Relaxed structures: I4/mmm Ca4Bi2O(001) on I4/mmm Sr4P2O(001)

1 cell of Ca4Bi2O(001) on 1 of Sr4P2O(001), with [100] along [010]; the film is strained by +1.6% and +1.6% in the plane and −0.6% along its normal. The learned potential PET-MAD placed the film on the substrate, for up to three pairs of terminations. DFT then relaxed up to 6 Å on each side of the interface, with the rest of the substrate held and the rest of the film rigid, and the same atoms of each slab alone.

The interface (6 Bi, 12 Ca, 6 O, 6 P and 12 Sr atoms), relaxed in r2SCAN+rVV10:
42
Lattice="4.796 0 0 0 4.796 0 0 0 60.48" pbc="T T F"
Sr 0.003 0.01 7.396
P 2.391 2.393 7.962
O 4.795 4.795 9.988
Sr 2.397 0 10.105
Sr 4.793 2.398 10.109
P 2.398 2.398 12.316
Sr 0 0 12.952
Sr 2.398 2.398 15.344
P 0 0 15.98
Sr 2.398 0 18.135
Sr 0 2.398 18.135
O 2.398 2.398 18.135
P 0 0 20.29
Sr 2.398 2.398 20.926
Sr 0 0 23.318
P 2.398 2.398 23.954
Sr 2.399 0 26.097
Sr 0 2.397 26.102
O 0.001 4.795 26.078
P 2.398 2.397 28.299
Sr 0.001 4.793 28.799
Ca 2.399 2.395 31.341
Bi 0 4.791 32.002
Ca 0 2.393 34.28
Ca 2.398 4.791 34.28
O 2.398 2.392 34.361
Bi 0 4.79 36.536
Ca 2.398 2.392 36.892
Ca 0 4.79 39.767
Bi 2.398 2.392 40.123
Ca 0.002 2.392 42.42
O 0 4.79 42.421
Ca 2.397 4.79 42.423
Bi 2.398 2.392 44.72
Ca 0 4.79 45.076
Ca 2.398 2.392 47.951
Bi 0 4.79 48.307
Ca 4.793 2.392 50.605
Ca 2.396 4.79 50.603
O 2.396 2.39 50.663
Bi 4.79 4.79 52.965
Ca 2.396 2.392 53.096

The strained slab of I4/mmm Ca4Bi2O(001) alone (6 Bi, 12 Ca and 3 O atoms), relaxed in r2SCAN+rVV10:
21
Lattice="4.796 0 0 0 4.796 0 0 0 34.56" pbc="T T F"
Ca 2.398 2.389 6.588
Bi 4.795 4.786 6.748
O 2.398 2.388 9.036
Ca 0 2.389 9.084
Ca 2.398 4.787 9.085
Bi 0.001 4.787 11.396
Ca 2.398 2.388 11.752
Ca 0.001 4.787 14.627
Bi 2.399 2.389 14.982
Ca 0.002 2.389 17.28
O 0.001 4.787 17.281
Ca 2.398 4.786 17.283
Bi 2.399 2.389 19.58
Ca 0 4.786 19.936
Ca 2.399 2.389 22.811
Bi 0.001 4.787 23.167
O 2.397 2.387 25.523
Ca 4.794 2.389 25.465
Ca 2.397 4.786 25.463
Bi 4.791 4.786 27.825
Ca 2.396 2.389 27.956
